Relaxed structures: amorphous SiO2/HfO2 with an oxide layer of 50% Ac and 50% Sm

Each slab has the added oxide between SiO2 below and HfO2 above. Learned potentials melted, quenched and relaxed it. DFT then relaxed only its middle, for up to 12 steps.

A slab (Ac4Hf24O108Si24Sm4), relaxed in r2SCAN:
164
Lattice="10.5 0 0 0 10.5 0 0 0 30" pbc="T T F"
O 4.816 9.271 5.421
O 5.303 1.534 5.548
O 2.946 6.941 5.645
O 7.318 10.379 5.633
O 1.127 8.597 5.736
O 5.71 4.229 5.849
Si 5.718 0.02 5.995
O 1.994 0.681 6.065
O 5.503 6.865 6.13
Si 4.252 7.87 6.137
O 0.053 6.23 6.212
O 7.854 5.862 6.347
Si 1.434 7.113 6.33
O 9.991 10.393 6.339
Si 5.011 2.874 6.43
O 3.381 3.003 6.396
O 0.699 2.908 6.505
Si 8.499 0.38 6.645
O 8.59 2.023 6.622
Si 6.28 5.552 6.636
Si 1.025 9.971 6.564
Si 2.096 2.129 6.821
Si 9.253 5.872 7.18
Si 9.8 2.844 7.352
O 5.594 0.103 7.618
O 3.852 8.416 7.604
O 9.397 4.352 7.718
O 5.571 2.79 7.974
O 1.685 7.072 7.95
O 1.512 9.627 8.094
O 8.112 10.235 8.088
O 6.005 5.307 8.237
O 2.183 1.842 8.425
O 9.069 6.907 8.443
Si 2.499 8.381 8.486
O 10.091 1.973 8.689
Si 6.66 10.375 8.8
Si 5.738 3.947 9.113
Si 1.031 2.318 9.456
O 1.231 3.944 9.581
O 6.655 9.002 9.743
O 6.419 1.091 9.851
Si 9.384 6.97 10.01
O 2.569 8.329 10.066
O 4.71 3.225 10.172
O 6.965 4.257 10.191
O 9.275 8.534 10.462
O 10.451 5.968 10.592
O 3.871 0.64 10.676
Si 5.091 1.675 10.703
Si 1.242 4.952 10.844
O 7.843 6.729 10.764
O 1.059 1.709 10.93
O 2.589 5.867 10.909
Si 7.676 8.487 10.871
Si 7.04 5.304 11.435
Si 2.64 7.437 11.416
O 5.767 5.98 12.06
O 1.004 4.054 12.176
O 5.519 1.71 12.263
O 3.804 8.163 12.255
O 7.38 8.992 12.331
Si 0.912 2.399 12.422
O 1.366 7.446 12.423
O 8.049 4.677 12.51
Sm 3.664 0.141 12.798
O 9.987 2.016 13.053
O 2.049 1.788 13.399
Ac 7.513 2.337 13.571
Sm 5.063 7.184 13.821
O 1.598 9.614 13.838
Si 1.35 8.016 13.962
Si 7.136 9.378 13.953
O 5.539 9.699 14.027
O 8.177 0.007 14.417
Sm 8.935 5.575 14.406
O 10.427 7.477 14.55
O 4.052 5.294 14.696
O 7.282 7.905 14.659
O 5.652 2.95 14.989
O 2.477 7.408 15.001
Ac 0.234 0.678 15.076
O 6.572 5.473 15.174
O 8.868 3.612 15.362
Si 5.299 4.43 15.351
O 4.948 7.577 16.373
Hf 3.325 6.222 16.477
O 8.783 6.333 16.543
Hf 6.926 7.115 16.642
O 0.844 9.611 16.725
Sm 0.327 7.321 16.84
O 4.748 4.667 16.89
O 1.598 5.353 16.86
O 7.287 8.734 17.65
Ac 8.57 4.143 17.862
Ac 4.856 9.724 17.943
O 2.683 8.262 18.193
O 0.184 3.125 18.366
O 6.578 6.05 18.422
O 2.893 0.558 18.538
O 10.066 0.544 18.641
O 6.896 0.562 18.62
O 3.305 5.902 18.65
O 10.359 5.808 18.741
O 10.046 8.442 18.661
Hf 1.299 9.768 18.747
O 6.288 3.223 18.935
Hf 4.964 4.63 18.92
Hf 1.521 4.521 18.974
Hf 8.473 9.813 18.983
O 3.412 3.364 19.067
O 4.975 8.222 19.892
Hf 10.255 1.978 20.139
O 8.544 2.961 20.092
Hf 3.078 7.311 20.118
Hf 3.022 1.742 20.194
Hf 6.844 1.784 20.195
Hf 10.09 7.1 20.239
Hf 6.698 7.045 20.266
O 8.215 8.356 20.342
O 1.39 8.38 20.377
O 1.415 3.106 20.534
O 1.373 0.524 20.621
O 4.904 0.95 20.581
O 1.522 5.831 20.642
O 8.456 0.49 20.705
O 5.048 5.667 20.683
O 8.396 5.867 20.686
O 3.183 1.734 22.32
O 6.679 1.73 22.322
O 10.183 1.729 22.326
O 3.185 6.984 22.328
O 6.681 6.98 22.331
O 10.18 6.979 22.331
O 3.178 4.457 22.523
O 6.679 4.456 22.522
O 10.184 4.453 22.521
O 3.179 9.708 22.526
O 6.681 9.703 22.521
O 10.18 9.704 22.517
Hf 1.429 0.32 22.807
Hf 4.932 0.318 22.808
Hf 8.43 0.319 22.807
Hf 1.43 5.568 22.815
Hf 4.929 5.57 22.816
Hf 8.432 5.569 22.813
Hf 3.18 2.981 23.907
Hf 6.678 2.982 23.905
Hf 10.181 2.983 23.908
Hf 3.18 8.234 23.912
Hf 6.681 8.232 23.912
Hf 10.181 8.236 23.91
O 1.438 1.687 24.28
O 4.932 1.687 24.28
O 8.423 1.691 24.278
O 1.429 4.128 24.34
O 4.926 4.128 24.336
O 8.432 4.13 24.333
O 1.437 6.94 24.284
O 4.931 6.937 24.29
O 8.432 6.939 24.286
O 1.426 9.381 24.334
O 4.932 9.377 24.334
O 8.431 9.381 24.334

A slab (Ac4Hf24O108Si24Sm4), relaxed in r2SCAN:
164
Lattice="10.5 0 0 0 10.5 0 0 0 29" pbc="T T F"
O 3.835 1.949 5.019
O 5.42 7.312 5.018
O 4.566 9.791 5.101
O 7.179 9.641 5.179
O 4.214 4.76 5.266
O 2.009 0.063 5.453
O 0.617 8.298 5.51
O 9.753 10.49 5.511
O 0.619 5.64 5.645
O 2.869 7.014 5.557
Si 5.799 8.831 5.584
Si 3.579 0.453 5.662
Si 4.319 6.324 5.761
O 7.817 1.751 5.868
Si 3.627 3.347 5.865
Si 8.202 0.136 5.991
O 2.006 3.444 6.043
Si 0.658 9.84 6.007
Si 1.352 7.005 6.105
O 9.778 3.491 6.153
Si 0.667 4.243 6.475
Si 8.435 2.931 6.853
O 3.978 0.544 7.24
O 5.976 8.555 7.177
O 4.425 3.103 7.261
O 7.401 4.099 7.376
O 4.625 6.351 7.364
O 0.725 9.852 7.616
O 8.092 10.269 7.586
O 1.272 7.04 7.739
Si 4.677 1.736 8.099
O 0.771 4.534 8.074
O 8.822 2.155 8.22
Si 5.634 7.336 8.19
O 6.238 1.427 8.423
Si 7.788 0.97 8.634
O 6.863 6.361 8.64
Si 1.198 5.86 8.821
Si 7.118 4.762 8.855
Si 1.192 9.747 9.18
O 2.688 5.55 9.356
O 2.725 9.187 9.436
O 5.898 3.946 9.521
O 5.067 7.98 9.545
O 4.046 2.141 9.567
O 1.093 0.691 9.951
O 8.29 4.648 9.963
O 0.196 6.091 10.048
O 0.186 8.748 9.967
O 7.973 0.625 10.169
Si 3.853 8.581 10.44
Si 4.857 3.209 10.518
Si 3.027 5.606 10.916
O 4.195 4.574 11.211
O 3.256 7.201 11.205
Si 0.823 0.812 11.566
Si 8.194 4.392 11.585
Si 0.344 5.81 11.637
Si 10.426 8.65 11.588
Si 8.219 1.183 11.688
O 4.414 9.409 11.677
O 7.992 2.804 11.83
O 9.798 1.072 11.944
O 5.272 2.49 11.873
O 1.803 5.147 11.87
O 8.898 8.575 11.908
O 1.683 2.003 12.213
O 9.655 4.899 12.172
O 1.035 9.768 12.157
O 7.06 5.252 12.335
O 0.576 7.288 12.303
O 7.303 0.295 12.641
Ac 6.786 7.886 12.729
Sm 5.237 0.726 13.272
Sm 2.807 7.851 13.513
Sm 5.196 4.316 13.624
O 4.732 6.601 13.68
Si 2.153 2.34 13.761
O 3.055 3.662 13.916
O 3.065 1.028 14.068
O 4.433 9.324 14.525
O 5.823 2.284 14.861
O 1.005 2.474 14.881
O 7.175 7.97 15.02
O 1.522 9.278 15.051
O 2.029 6.631 15.221
Hf 3.143 10.243 15.669
O 8.801 0.076 15.802
O 4.966 4.64 15.922
Ac 5.215 7.146 16.205
Ac 2.236 4.431 16.349
Ac 9.665 2.164 16.399
O 10.178 4.663 16.542
Hf 1.059 7.898 16.489
O 9.578 7.518 16.622
Hf 8.087 9.002 16.563
O 3.761 1.294 16.796
Hf 5.6 2.885 16.763
O 3.306 8.572 16.874
O 6.173 9.248 17.331
O 7.549 3.438 17.372
Hf 8.945 5.628 17.746
O 7.013 6.301 17.868
O 1.532 2.56 17.986
O 1.724 6.575 17.971
O 1.224 9.405 17.997
O 4.125 3.449 18.195
O 6.045 1.607 18.392
O 8.351 9.671 18.524
Hf 3.377 1.728 18.687
Hf 3.098 8.616 18.847
O 9.519 1.654 19.039
O 4.417 7.095 18.974
O 9.492 4.195 19.201
O 9.611 6.879 19.184
Hf 6.409 10.051 19.189
O 4.171 10.247 19.209
Hf 7.645 2.769 19.361
Sm 10.25 9.937 19.624
Hf 0.524 2.868 19.723
Hf 6.117 6.409 19.698
Hf 0.842 6.312 19.775
O 1.774 1.217 20.156
O 1.652 4.52 20.206
O 6.927 4.529 20.157
O 6.824 8.158 20.194
O 7.348 1.001 20.326
O 1.707 8.075 20.257
O 0.483 2.815 21.881
O 5.728 2.831 21.879
O 0.487 6.318 21.882
O 5.732 6.321 21.88
O 0.48 9.824 21.875
O 5.73 9.819 21.872
O 3.007 2.825 22.079
O 8.257 2.825 22.074
O 3.01 6.322 22.075
O 8.262 6.319 22.069
O 3.007 9.824 22.067
O 8.254 9.82 22.078
Hf 1.892 1.073 22.361
Hf 7.144 1.073 22.361
Hf 1.894 4.573 22.366
Hf 7.141 4.573 22.364
Hf 1.894 8.073 22.359
Hf 7.143 8.068 22.36
Hf 4.478 2.824 23.465
Hf 9.728 2.82 23.463
Hf 4.479 6.324 23.465
Hf 9.727 6.319 23.462
Hf 4.478 9.822 23.455
Hf 9.73 9.82 23.46
O 0.521 1.068 23.834
O 5.77 1.075 23.828
O 0.521 4.569 23.836
O 5.772 4.576 23.839
O 0.521 8.075 23.829
O 5.772 8.073 23.832
O 3.331 1.071 23.886
O 8.581 1.074 23.888
O 3.33 4.576 23.896
O 8.58 4.573 23.89
O 3.331 8.077 23.886
O 8.581 8.066 23.888

A slab (Ac4Hf24O108Si24Sm4), relaxed in r2SCAN:
164
Lattice="10.5 0 0 0 10.5 0 0 0 30" pbc="T T F"
O 3.696 0.195 5.48
O 1.957 2.213 5.518
O 0.95 10.071 5.567
O 6.264 9.827 5.68
Si 2.177 0.62 5.94
O 6.562 4.452 5.948
O 9.173 5.46 5.944
O 7.103 7.134 5.853
O 8.821 9.131 5.863
O 1.336 4.87 6.034
O 0.394 7.495 6.195
Si 5.102 0.3 6.336
O 3.919 3.954 6.293
Si 7.304 8.705 6.308
Si 2.313 3.588 6.384
Si 7.601 5.665 6.39
Si 10.387 9.056 6.351
O 5.554 1.892 6.456
Si 0.138 5.901 6.545
Si 5.445 3.518 6.75
O 2.238 0.575 7.549
O 4.855 10.169 7.821
O 2.057 3.175 7.932
O 6.982 8.707 7.922
O 10.259 9.547 7.894
O 7.612 5.646 8.013
O 0.058 5.784 8.159
O 5.776 3.847 8.34
Si 1.889 1.726 8.616
O 4.657 7.613 8.726
Si 5.565 8.991 8.686
O 0.335 1.472 9.012
Si 6.919 4.729 9.144
O 2.392 6.187 9.241
Si 10.296 10.442 9.222
Si 0.851 5.851 9.56
O 8.203 3.859 9.712
O 8.847 0.074 9.872
O 2.768 1.606 9.936
Si 3.608 7.097 9.894
O 5.808 9.464 10.189
O 0.795 9.758 10.262
O 0.318 4.58 10.38
O 6.156 5.237 10.449
O 2.891 8.412 10.516
O 0.475 7.155 10.743
O 3.945 3.712 10.898
Si 9.214 4.363 10.883
O 5.018 1.33 11.142
O 8.733 5.955 11.066
Si 1.421 8.593 11.134
Si 3.62 2.154 11.202
O 4.094 6.309 11.201
Si 5.823 10.49 11.431
Si 4.912 4.909 11.472
Si 8.762 10.319 11.47
O 8.998 8.65 11.566
O 7.313 0.371 11.84
Si 9.489 7.146 11.781
O 9.291 3.544 12.21
O 9.793 0.464 12.488
O 2.887 1.84 12.605
O 1.314 8.778 12.692
O 5.26 9.721 12.735
O 5.262 4.574 12.975
O 9.815 6.853 13.321
Ac 0.493 2.566 13.551
O 7.625 8.64 13.78
Ac 3.049 10.008 14.048
Si 6.163 9.13 14.075
Sm 9.699 9.329 14.206
O 5.071 8.045 14.531
Sm 4.692 3.346 14.776
O 0.779 0.361 14.869
O 2.545 3.842 14.878
O 0.419 5.148 15.026
Si 9.856 6.397 14.96
O 6.237 10.435 15.051
O 8.508 5.885 15.604
O 10.496 7.725 15.639
O 3.987 1.349 15.687
O 9.987 2.555 15.755
Si 1.798 4.839 15.897
O 3.14 9.078 16.233
O 2.513 6.23 16.261
O 8.836 10.272 16.322
Sm 4.635 6.97 16.387
O 5.068 4.633 16.53
Hf 10.441 0.917 16.682
Hf 6.909 0.311 16.908
O 7.128 2.287 17.007
Hf 3.672 0.266 17.282
O 1.343 4.08 17.284
Ac 8.885 4.153 17.279
O 5.411 9.183 17.348
O 1.701 0.377 17.42
Ac 1.461 8.202 17.748
Sm 5.413 3.332 18.386
O 5.408 0.97 18.491
O 10.285 1.831 18.604
O 3.766 7.185 18.678
O 3.249 2.257 18.829
O 10.041 6.946 18.755
O 7.516 10.047 18.762
O 6.864 7.422 19.017
Hf 1.361 3.135 19.056
O 7.288 4.52 19.093
O 10.339 9.635 19.069
O 3.315 9.797 19.223
Hf 5.131 8.66 19.268
Hf 8.698 8.46 19.433
O 10.124 4.211 19.569
O 1.979 4.739 20.125
O 4.94 4.849 20.09
Hf 6.723 5.882 20.343
Hf 6.911 0.659 20.424
Hf 10.142 0.677 20.363
Hf 3.675 0.924 20.357
Hf 0.059 5.907 20.388
Hf 3.418 6.097 20.394
O 1.567 1.664 20.748
O 8.568 1.87 20.826
O 1.654 7.211 20.83
O 5.321 9.967 20.776
O 5.31 2.05 20.868
O 8.666 6.909 20.886
O 5.126 7.268 20.92
O 8.595 9.775 20.952
O 3.403 0.745 22.521
O 6.908 0.745 22.521
O 10.407 0.744 22.522
O 3.411 5.996 22.521
O 6.913 5.995 22.518
O 10.408 5.994 22.52
O 3.412 3.272 22.721
O 6.914 3.273 22.718
O 10.411 3.273 22.719
O 3.411 8.524 22.715
O 6.91 8.523 22.713
O 10.411 8.522 22.715
Hf 1.66 2.161 23.007
Hf 5.163 2.162 23.006
Hf 8.661 2.16 23.007
Hf 1.661 7.412 23.003
Hf 5.16 7.411 23.001
Hf 8.66 7.411 23
Hf 3.412 4.747 24.108
Hf 6.914 4.75 24.105
Hf 10.411 4.747 24.107
Hf 3.409 9.998 24.106
Hf 6.909 9.995 24.105
Hf 10.409 9.997 24.105
O 1.658 0.792 24.48
O 5.157 0.793 24.477
O 8.659 0.793 24.482
O 1.66 3.6 24.535
O 5.164 3.603 24.532
O 8.662 3.604 24.532
O 1.662 6.042 24.476
O 5.163 6.043 24.475
O 8.661 6.046 24.478
O 1.66 8.851 24.528
O 5.16 8.851 24.529
O 8.658 8.852 24.525

A slab (Ac4Hf24O108Si24Sm4), relaxed in r2SCAN:
164
Lattice="10.5 0 0 0 10.5 0 0 0 30" pbc="T T F"
O 8.274 3.358 5.377
O 6.327 1.685 5.458
O 5.627 4.313 5.692
O 10.084 5.055 5.786
O 4.597 10.316 5.818
O 1.891 0.118 5.917
Si 6.782 3.162 5.948
O 0.167 2.249 6.091
Si 9.652 3.538 6.232
O 1.067 7.062 6.239
O 9.786 10.264 6.218
O 9.02 7.674 6.258
O 7.184 9.766 6.32
Si 5.993 0.391 6.386
O 3.303 5.57 6.533
O 3.271 8.268 6.458
Si 3.222 9.884 6.538
Si 0.534 0.724 6.62
Si 10.114 6.482 6.596
Si 8.67 9.215 6.748
Si 4.653 4.762 6.958
Si 2.508 6.942 6.95
O 6.888 3.154 7.577
O 4.352 3.371 7.794
O 9.363 3.619 7.816
O 5.704 0.952 7.91
O 5.41 5.811 7.923
O 3.261 10.345 8.09
O 0.81 0.624 8.25
O 9.987 6.098 8.188
Si 5.638 2.513 8.383
O 8.748 9.251 8.37
O 2.224 7.022 8.543
Si 9.175 4.836 8.854
O 6.569 7.898 8.868
Si 2.168 0.381 9.14
O 7.698 5.417 9.118
Si 6.348 6.304 9.123
Si 7.748 8.781 9.538
Si 1.922 7.937 9.874
O 2.462 1.696 9.985
O 5.764 2.657 9.968
O 0.327 8.009 9.959
O 2.21 9.544 10.114
O 9.639 4.183 10.234
O 7.204 10.061 10.351
O 5.696 6.164 10.611
O 8.423 7.769 10.633
O 2.557 7.181 11.169
Si 9.921 7.657 11.226
O 1.434 3.792 11.266
Si 2.361 2.452 11.436
Si 5.326 2.295 11.506
Si 0.041 4.562 11.485
O 5.152 0.657 11.584
O 10.438 6.171 11.656
O 5.531 8.557 11.72
Si 6.276 9.995 11.7
O 3.861 2.954 11.772
Si 5.766 6.962 12.034
O 1.769 1.455 12.539
O 10.054 8.66 12.484
O 6.382 2.741 12.61
Si 2.87 6.828 12.711
O 9.835 4.053 12.874
O 4.439 6.58 12.924
O 7.022 6.716 12.976
O 7.2 10.159 13.023
O 2.199 5.396 13.204
Sm 1.113 10.05 13.422
O 2.279 7.963 13.737
Ac 7.889 1.791 14.128
Si 9.919 4.784 14.315
Ac 8.232 8.184 14.33
O 10.192 6.344 14.52
O 10.29 1.145 14.552
Si 2.33 4.658 14.631
O 2.98 3.198 14.803
O 0.767 4.106 15.018
O 8.635 4.21 15.071
O 0.026 8.903 15.325
O 2.014 0.202 15.616
Hf 1.184 2.053 15.605
Hf 1.254 7.365 15.553
O 2.738 5.774 15.708
O 7.911 10.336 15.865
O 6.841 2.624 16.404
Sm 4.543 2.991 16.432
O 5.515 4.93 16.448
O 7.417 6.721 16.38
O 4.708 0.659 16.509
Hf 7.473 4.733 16.602
O 2.676 8.306 16.897
Ac 5.024 7.128 17.001
Sm 9.813 10.219 16.998
O 10.337 2.04 17.133
O 2.524 2.022 17.292
O 0.472 6.884 17.303
Hf 3.106 10.39 17.335
Sm 6.674 0.625 17.558
O 8.483 4.443 18.324
O 4.66 9.272 18.396
O 8.169 9.436 18.547
O 1.141 9.659 18.538
O 4.327 3.6 18.722
Hf 1.553 7.626 18.685
O 1.132 4.05 18.76
Hf 9.797 2.971 18.924
O 8.607 1.444 19.243
Hf 2.584 2.661 19.2
O 5.734 6.295 19.189
O 3.207 0.736 19.471
O 2.803 6.271 19.53
O 6.141 0.753 19.836
O 0.814 1.78 19.963
O 0.173 6.854 19.981
Hf 4.695 4.955 20.181
Ac 8.038 6.086 20.173
Hf 4.744 9.927 20.27
Hf 8.007 10.312 20.29
Hf 1.157 5.206 20.435
Hf 1.204 10.415 20.437
O 9.893 4.145 20.763
O 2.852 3.933 20.884
O 6.37 4.253 20.886
O 6.459 8.955 20.905
O 2.797 9.144 20.871
O 9.909 9.564 20.86
O 1.139 5.23 22.521
O 4.64 5.234 22.522
O 8.131 5.234 22.523
O 1.138 10.479 22.516
O 4.639 10.482 22.517
O 8.13 10.483 22.517
O 1.142 2.703 22.712
O 4.643 2.705 22.717
O 8.141 2.707 22.715
O 1.141 7.952 22.713
O 4.641 7.955 22.718
O 8.14 7.955 22.715
Hf 2.892 3.819 23.003
Hf 6.391 3.823 23.006
Hf 9.892 3.818 23.003
Hf 2.893 9.068 23
Hf 6.391 9.072 23.003
Hf 9.892 9.067 22.999
Hf 1.141 1.231 24.099
Hf 4.642 1.232 24.103
Hf 8.14 1.234 24.101
Hf 1.141 6.482 24.103
Hf 4.642 6.483 24.107
Hf 8.14 6.484 24.106
O 2.891 2.378 24.529
O 6.392 2.38 24.529
O 9.893 2.379 24.528
O 2.891 5.188 24.476
O 6.389 5.19 24.485
O 9.89 5.188 24.474
O 2.89 7.63 24.53
O 6.392 7.631 24.532
O 9.892 7.63 24.529
O 2.89 10.437 24.471
O 6.389 10.439 24.479
O 9.889 10.437 24.469

A slab (Ac4Hf24O108Si24Sm4), relaxed in r2SCAN:
164
Lattice="10.5 0 0 0 10.5 0 0 0 30" pbc="T T F"
O 10.432 10.447 5.292
O 2.629 0.649 5.393
O 0.204 5.222 5.39
O 7.85 9.579 5.415
O 2.8 4.302 5.51
O 0.784 2.546 5.57
O 5.471 4.987 5.622
O 8.093 5.905 5.581
O 9.876 7.841 5.743
O 6.049 7.687 5.774
O 5.212 10.276 5.789
Si 1.084 0.961 5.873
Si 1.238 4.073 5.971
Si 9.383 9.387 5.985
O 4.524 2.376 6.105
Si 6.55 6.152 6.088
Si 9.622 6.257 6.09
Si 4.257 4.004 6.205
Si 6.425 9.243 6.173
Si 4.026 0.804 6.261
O 1.032 0.646 7.461
O 1.184 4.244 7.583
O 9.28 9.691 7.59
O 6.723 6.075 7.682
O 9.85 6.064 7.709
O 3.598 0.367 7.795
O 4.113 4.438 7.762
O 6.734 9.429 7.775
Si 8.024 10.09 8.539
Si 2.177 0.593 8.583
O 7.815 1.216 8.629
Si 0.467 5.274 8.603
O 5.628 2.714 8.908
Si 5.718 6.519 9.027
O 4.129 7.051 9.053
O 1.689 9.687 9.225
Si 4.643 3.905 9.258
O 1.651 6.214 9.256
O 2.216 1.78 9.618
Si 7.018 2.192 9.654
O 8.038 3.457 9.748
O 5.575 5.119 9.838
O 10.274 4.652 9.922
O 8.54 9.438 9.869
O 6.408 7.699 9.957
Si 2.903 6.751 10.157
O 3.756 3.36 10.513
Si 9.109 3.977 10.805
Si 1.484 9.481 10.776
O 2.29 8.099 11.02
O 6.951 1.501 11.088
Si 2.875 1.927 11.112
Si 8.988 8.743 11.203
O 9.006 7.152 11.282
O 3.431 5.996 11.472
Si 6.285 8.229 11.491
O 10.482 9.328 11.497
O 1.983 0.296 11.56
O 9.845 2.883 11.802
O 4.214 1.298 11.907
O 8.271 4.852 11.89
O 4.962 9.086 11.885
O 7.609 9.131 12.06
O 2.01 2.805 12.2
Si 8.113 6.346 12.431
O 6.509 6.861 12.359
Si 4.641 10.492 12.848
Si 0.559 3.168 12.937
Sm 7.941 1.181 13.076
Ac 4.353 4.004 13.142
Sm 3.187 7.566 13.325
O 5.989 0.202 13.676
O 0.676 4.569 13.661
Sm 0.985 10.304 13.714
O 6.837 2.9 13.81
O 3.388 10.062 13.768
O 8.573 6.742 13.881
O 0.296 2.026 14.045
O 1.325 8.142 14.335
O 9.313 10.021 14.261
O 3.468 5.721 14.495
O 5.981 5.014 14.734
O 4.761 8.036 14.943
Ac 7.117 8.588 15.03
Si 7.056 3.849 15.091
O 3.623 2.822 15.367
Ac 10.441 6.256 15.432
O 8.597 4.106 15.536
O 1.106 0.278 15.95
Hf 4.752 6.266 15.988
Sm 1.362 2.83 16.115
O 7.944 0.204 16.38
Hf 9.781 9.911 16.388
O 6.576 3.154 16.523
O 9.051 8.086 16.476
O 6.633 6.631 16.572
Ac 3.37 9.843 16.55
O 1.604 5.119 16.969
Hf 4.569 2.808 17.11
O 3.759 7.574 17.34
O 5.351 0.953 17.375
O 4.424 4.854 17.503
Hf 8.382 3.673 17.632
O 1.103 8.181 17.624
O 2.775 1.749 17.679
O 10.212 2.652 17.67
O 9.214 5.481 17.725
O 6.305 8.845 17.83
Hf 7.017 0.282 18.181
Hf 2.218 6.518 18.229
Hf 7.741 6.735 18.253
O 9.633 10.304 18.394
O 6.997 4.706 18.749
O 8.141 1.957 18.983
O 3.666 10.005 19.145
O 4.434 2.975 19.32
Hf 10.167 1.522 19.382
O 8.797 7.951 19.364
Hf 4.965 8.423 19.366
Hf 0.097 8.573 19.385
Hf 5.128 4.977 19.513
O 3.817 6.538 19.567
Hf 3.13 1.443 19.652
O 1.414 2.628 19.889
O 1.067 6.833 19.856
O 6.355 6.806 19.924
O 6.332 10.1 19.971
O 1.049 10.409 19.971
O 4.938 8.485 21.42
O 10.149 1.439 21.532
O 5.031 5.026 21.547
O 10.365 4.914 21.648
O 10.293 8.495 21.596
O 5.08 1.499 21.721
O 2.346 5.002 21.723
O 2.268 8.464 21.664
O 2.285 1.346 21.809
Hf 1.445 3.21 21.951
O 7.54 4.703 22.013
Hf 1.239 6.665 21.97
Hf 1.157 10.161 22.034
Hf 6.272 10.159 21.957
Hf 6.481 6.529 22.14
O 7.516 8.555 22.184
O 7.591 1.071 22.609
Hf 6.393 3.008 23.099
Hf 3.755 8.437 23.078
Hf 9.119 4.888 23.197
Hf 3.875 5.138 23.232
Hf 9.178 8.23 23.235
Hf 3.807 1.251 23.331
Hf 9.352 1.551 23.33
O 3.032 3.215 23.401
O 0.116 3.214 23.477
O 10.425 6.64 23.539
O 5.104 6.967 23.514
O 5.051 9.974 23.527
O 2.612 6.755 23.568
O 2.501 10.098 23.64
O 7.985 6.58 23.658
O 10.024 10.125 23.683
O 8.203 3.16 24.039
O 5.564 4.494 24.018
O 5.333 1.941 24.339

A slab (Ac4Hf24O108Si24Sm4), relaxed in r2SCAN:
164
Lattice="10.5 0 0 0 10.5 0 0 0 30" pbc="T T F"
O 8.019 7.15 5.351
O 6.321 9.27 5.456
O 5.318 6.712 5.602
O 4.869 4.063 5.743
O 8.17 0.663 5.806
Si 6.573 7.713 5.929
O 5.598 1.404 5.978
O 0.346 6.641 5.998
Si 6.651 0.181 6.243
O 3.066 2.214 6.156
O 2.818 5.676 6.249
Si 4.449 5.534 6.343
O 0.367 1.914 6.394
Si 9.285 6.987 6.389
Si 4.62 2.615 6.476
O 8.524 3.012 6.575
Si 9.27 1.555 6.671
O 1.88 10.378 6.721
Si 1.857 1.486 6.953
Si 1.638 6.504 7
O 9.398 8.479 7.042
O 8.886 5.684 7.272
O 2.342 7.92 7.32
O 6.735 7.722 7.548
Si 8.494 4.187 7.688
O 6.513 10.289 7.841
O 4.791 5.529 7.939
O 9.37 0.597 7.994
Si 1.972 9.331 7.954
O 4.869 2.918 8.077
Si 9.541 9.507 8.298
O 7.057 4.287 8.388
O 2.27 1.735 8.541
O 1.124 5.967 8.466
O 9.59 3.572 8.716
Si 5.484 4.293 8.733
Si 6.81 8.898 8.658
O 0.569 9.319 8.791
O 3.149 9.835 8.946
O 8.337 9.018 9.268
Si 2.904 0.759 9.755
O 5.787 8.742 9.886
Si 1.394 5.58 9.982
O 4.328 1.49 10.072
Si 9.593 3.685 10.309
O 5.49 4.407 10.354
O 0.067 5.009 10.664
O 2.661 5.74 10.806
O 8.171 4.189 10.878
O 10.161 2.407 11.03
O 2.256 0.386 11.154
Si 6.654 3.851 11.418
Si 4.987 1.525 11.536
O 6.449 2.246 11.462
Si 5.571 8.904 11.503
O 5.166 10.462 11.962
O 4.332 8.069 12.089
O 6.972 8.508 12.145
O 4.091 2.412 12.566
Si 10.409 2.17 12.656
O 6.54 4.666 12.774
O 10.144 0.619 12.917
O 1.434 2.641 12.901
Ac 4.138 5.544 13.046
Sm 2.897 9.726 13.041
Ac 9.021 5.638 13.278
O 9.389 3.1 13.487
O 9.056 8.849 13.621
Si 2.846 2.453 13.733
Si 7.444 8.577 13.728
O 1.041 9.168 14.066
Si 10.136 9.97 14.063
O 7.401 7.028 14.2
O 2.913 1.025 14.44
O 3.066 3.845 14.495
O 6.68 9.698 14.518
O 2.47 6.757 14.613
O 4.931 6.49 15.179
O 3.752 9.022 15.28
O 9.398 5.245 15.378
O 10.026 0.157 15.524
Si 3.658 7.393 15.532
Sm 8.819 2.256 15.892
Sm 1.464 9.48 16.4
Ac 1.109 5.406 16.498
Ac 7.106 5.923 16.452
Sm 5.754 9.97 16.5
O 7.008 1.229 16.858
O 0.09 3.025 16.914
O 3.184 7.312 17.04
O 0.205 7.791 16.95
O 6.931 8.188 17.066
O 7.681 3.7 17.233
Hf 6.824 2.419 18.53
O 1.851 1.235 18.649
O 4.998 1.181 18.593
O 5.132 3.728 18.605
O 1.967 3.846 18.616
O 8.89 1.589 18.737
O 8.671 6.522 18.686
O 1.794 9.056 18.668
O 5.146 9.06 18.696
Hf 0.234 2.512 18.818
O 1.632 6.478 18.828
O 5.338 6.514 18.78
O 8.756 9.142 18.806
Hf 10.43 7.896 18.982
Hf 3.526 2.612 19.141
Hf 3.505 7.773 19.058
Hf 7.003 7.992 19.081
O 7.173 4.088 20.034
O 10.356 4.129 20.01
Hf 8.762 0.105 20.218
Hf 5.343 5.118 20.205
Hf 1.756 5.166 20.279
Hf 8.716 5.323 20.31
Hf 1.754 10.419 20.277
Hf 5.204 10.467 20.26
O 6.921 1.392 20.536
O 3.475 9.29 20.531
O 0.028 9.374 20.468
O 6.96 9.41 20.516
O 3.546 4.046 20.581
O 0.089 1.382 20.689
O 3.496 1.355 20.739
O 3.476 6.551 20.678
O 7.01 6.597 20.748
O 10.453 6.614 20.729
O 1.741 0.22 22.37
O 5.251 0.221 22.371
O 8.746 0.222 22.371
O 1.746 5.469 22.375
O 5.241 5.47 22.378
O 8.751 5.473 22.378
O 1.75 2.748 22.559
O 5.244 2.749 22.564
O 8.747 2.748 22.564
O 1.747 7.994 22.568
O 5.246 7.997 22.566
O 8.744 7.997 22.566
Hf 3.496 1.631 22.849
Hf 6.996 1.631 22.852
Hf 10.498 1.629 22.851
Hf 3.496 6.878 22.861
Hf 6.995 6.881 22.858
Hf 10.495 6.878 22.861
Hf 1.748 4.213 23.957
Hf 5.245 4.213 23.959
Hf 8.749 4.214 23.957
Hf 1.746 9.464 23.955
Hf 5.247 9.465 23.955
Hf 8.746 9.468 23.956
O 3.494 0.255 24.317
O 6.998 0.26 24.327
O 10.495 0.258 24.326
O 0.001 5.506 24.335
O 3.492 5.504 24.334
O 6.996 5.507 24.329
O 0 3.064 24.377
O 3.496 3.061 24.384
O 6.996 3.067 24.38
O 3.498 8.314 24.387
O 6.995 8.317 24.384
O 10.494 8.316 24.383
